Relaxed crystal structures

MgCo6Ge6 (P6/mmm), relaxed in PBE:
{"group": "P6/mmm", "cell": {"a": 5.065, "c": 7.72}, "sites": [["Mg", "1a", 0, 0, 0], ["Co", "6i", 0.5, 0, 0.2499], ["Ge", "2c", "1/3", "2/3", 0], ["Ge", "2d", "1/3", "2/3", 0.5], ["Ge", "2e", 0, 0, 0.3374]]}

ZrCo6Ge6 (P6/mmm), relaxed in PBE:
{"group": "P6/mmm", "cell": {"a": 5.065, "c": 7.771}, "sites": [["Zr", "1a", 0, 0, 0], ["Co", "6i", 0.5, 0, 0.2498], ["Ge", "2c", "1/3", "2/3", 0], ["Ge", "2d", "1/3", "2/3", 0.5], ["Ge", "2e", 0, 0, 0.3401]]}

ScCo6Ge6 (P6/mmm), relaxed in PBE:
{"group": "P6/mmm", "cell": {"a": 5.049, "c": 7.776}, "sites": [["Sc", "1a", 0, 0, 0], ["Co", "6i", 0.5, 0, 0.2496], ["Ge", "2c", "1/3", "2/3", 0], ["Ge", "2d", "1/3", "2/3", 0.5], ["Ge", "2e", 0, 0, 0.3399]]}

MgCo6Si6 (P6/mmm), relaxed in PBE:
{"group": "P6/mmm", "cell": {"a": 4.901, "c": 7.462}, "sites": [["Mg", "1a", 0, 0, 0], ["Co", "6i", 0.5, 0, 0.2502], ["Si", "2c", "1/3", "2/3", 0], ["Si", "2d", "1/3", "2/3", 0.5], ["Si", "2e", 0, 0, 0.3422]]}

Co6AlGe6 (P6/mmm), relaxed in PBE:
{"group": "P6/mmm", "cell": {"a": 5.054, "c": 7.746}, "sites": [["Al", "1a", 0, 0, 0], ["Co", "6i", 0.5, 0, 0.2507], ["Ge", "2c", "1/3", "2/3", 0], ["Ge", "2d", "1/3", "2/3", 0.5], ["Ge", "2e", 0, 0, 0.3317]]}

LiCo6Ge6 (P6/mmm), relaxed in PBE:
{"group": "P6/mmm", "cell": {"a": 5.049, "c": 7.661}, "sites": [["Li", "1a", 0, 0, 0], ["Co", "6i", 0.5, 0, 0.2498], ["Ge", "2c", "1/3", "2/3", 0], ["Ge", "2d", "1/3", "2/3", 0.5], ["Ge", "2e", 0, 0, 0.3313]]}

LiCo6Ge4P2 (P6/mmm), relaxed in PBE:
{"group": "P6/mmm", "cell": {"a": 5.016, "c": 7.389}, "sites": [["Li", "1a", 0, 0, 0], ["Co", "6i", 0.5, 0, 0.2304], ["P", "2c", "1/3", "2/3", 0], ["Ge", "2d", "1/3", "2/3", 0.5], ["Ge", "2e", 0, 0, 0.3294]]}

LiCo6Si4P2 (P6/mmm), relaxed in PBE:
{"group": "P6/mmm", "cell": {"a": 4.89, "c": 7.264}, "sites": [["Li", "1a", 0, 0, 0], ["Co", "6i", 0.5, 0, 0.2405], ["P", "2c", "1/3", "2/3", 0], ["Si", "2d", "1/3", "2/3", 0.5], ["Si", "2e", 0, 0, 0.3363]]}

LiCo6Ge2Si2P2 (P6/mmm), relaxed in PBE:
{"group": "P6/mmm", "cell": {"a": 4.965, "c": 7.272}, "sites": [["Li", "1a", 0, 0, 0], ["Co", "6i", 0.5, 0, 0.2386], ["P", "2c", "1/3", "2/3", 0], ["Si", "2d", "1/3", "2/3", 0.5], ["Ge", "2e", 0, 0, 0.3322]]}
